Relaxed surfaces of TaW7 (Im-3m)

Miller indices refer to the conventional cell with roughly a = 6.4 Å. A slab's termination, or an adsorbate's site, needn't be the most stable one. Unless it was free, the lattice is the bulk crystal's, which may come from another functional.

A (110) slab with CO added as an adsorbate (COTa4W28), relaxed in r2SCAN with the first 16 atoms held:
34
Lattice="3.6728 5.1941 0 -7.3456 5.1941 0 0 0 21.6473" pbc="T T F"
W -1.842 1.303 6.288
W 0.908 1.284 6.256
W -5.503 3.892 6.288
W -2.744 3.91 6.256
W 0.006 3.892 6.288
W 2.765 3.91 6.256
W -3.679 6.497 6.288
W -0.929 6.478 6.256
W 0 0 8.449
Ta -3.673 2.597 8.449
W -0.918 2.597 8.449
Ta 1.836 2.597 8.449
W -4.591 5.194 8.449
W -1.836 5.194 8.449
W 0.918 5.194 8.449
W -2.755 7.791 8.449
W -1.826 1.293 10.704
W -5.516 3.908 10.725
W -2.755 3.889 10.717
W -0.031 3.893 10.662
W 2.753 3.901 10.729
W -6.421 6.487 10.727
W -3.654 6.484 10.709
W -0.919 6.487 10.718
W -5.46 7.79 12.833
W -3.696 2.619 12.894
W -0.918 2.62 12.878
W -4.548 5.191 12.876
W 0.925 5.191 12.881
W -2.731 7.812 12.87
Ta -1.84 5.195 12.985
Ta -7.294 5.223 13.072
C 1.915 6.189 14.236
O -0.68 1.442 14.794

A (110) slab with CO added as an adsorbate (COTa4W28), relaxed in r2SCAN with the first 16 atoms held:
34
Lattice="3.6728 5.1941 0 -7.3456 5.1941 0 0 0 21.6473" pbc="T T F"
W -1.842 1.303 6.288
W 0.908 1.284 6.256
W -5.503 3.892 6.288
W -2.744 3.91 6.256
W 0.006 3.892 6.288
W 2.765 3.91 6.256
W -3.679 6.497 6.288
W -0.929 6.478 6.256
W 0 0 8.449
Ta -3.673 2.597 8.449
W -0.918 2.597 8.449
Ta 1.836 2.597 8.449
W -4.591 5.194 8.449
W -1.836 5.194 8.449
W 0.918 5.194 8.449
W -2.755 7.791 8.449
W -1.828 1.294 10.705
W 0.912 1.297 10.714
W -5.511 3.904 10.721
W -2.765 3.895 10.731
W -0.014 3.882 10.669
W 2.752 3.899 10.717
W -3.664 6.494 10.71
W -0.919 6.49 10.725
W -0.878 2.619 12.878
W -3.706 2.674 12.947
W -4.605 5.245 12.874
W 0.924 5.199 12.883
W -5.506 7.789 12.873
W -2.728 7.816 12.871
Ta -7.339 5.195 13.001
Ta -1.849 5.233 12.953
C 1.425 6.557 14.211
O -2.191 2.545 14.732

A (110) slab with CO added as an adsorbate (COTa4W28), relaxed in r2SCAN with the first 16 atoms held:
34
Lattice="3.6728 5.1941 0 -7.3456 5.1941 0 0 0 21.6473" pbc="T T F"
W -1.842 1.303 6.288
W 0.908 1.284 6.256
W -5.503 3.892 6.288
W -2.744 3.91 6.256
W 0.006 3.892 6.288
W 2.765 3.91 6.256
W -3.679 6.497 6.288
W -0.929 6.478 6.256
W 0 0 8.449
Ta -3.673 2.597 8.449
W -0.918 2.597 8.449
Ta 1.836 2.597 8.449
W -4.591 5.194 8.449
W -1.836 5.194 8.449
W 0.918 5.194 8.449
W -2.755 7.791 8.449
W 0.899 1.285 10.655
W -2.744 3.896 10.701
W -0.004 3.896 10.724
W -3.668 6.487 10.736
W -0.92 6.494 10.715
W 1.848 6.481 10.717
W -4.59 9.086 10.703
W -1.838 9.087 10.733
W -4.551 5.18 12.837
W -3.62 2.584 12.869
W -0.923 2.604 12.874
W 1.825 2.593 12.905
W 0.911 5.209 12.883
W -2.68 7.817 12.94
Ta 0.013 0.021 12.972
Ta -1.816 5.224 12.97
C -4.413 8.59 14.291
O -3.371 9.106 14.823

A (110) slab with CO added as an adsorbate (COTa4W28), relaxed in r2SCAN with the first 16 atoms held:
34
Lattice="3.6728 5.1941 0 -7.3456 5.1941 0 0 0 21.6473" pbc="T T F"
W -1.842 1.303 6.288
W 0.908 1.284 6.256
W -5.503 3.892 6.288
W -2.744 3.91 6.256
W 0.006 3.892 6.288
W 2.765 3.91 6.256
W -3.679 6.497 6.288
W -0.929 6.478 6.256
W 0 0 8.449
Ta -3.673 2.597 8.449
W -0.918 2.597 8.449
Ta 1.836 2.597 8.449
W -4.591 5.194 8.449
W -1.836 5.194 8.449
W 0.918 5.194 8.449
W -2.755 7.791 8.449
W 0.905 1.298 10.717
W -5.519 3.912 10.705
W -2.742 3.897 10.729
W -0.016 3.912 10.72
W -3.655 6.491 10.721
W -0.93 6.509 10.712
W 1.846 6.461 10.694
W -4.586 9.081 10.7
W 0.951 5.192 12.815
W -0.039 7.79 12.833
W -0.901 2.592 12.943
W -4.601 5.211 12.858
W -5.49 7.776 12.865
W -2.772 7.827 12.879
Ta -3.656 10.373 12.995
Ta -1.866 5.244 13.085
C -1.313 3.621 14.56
O -1.624 4.573 15.259
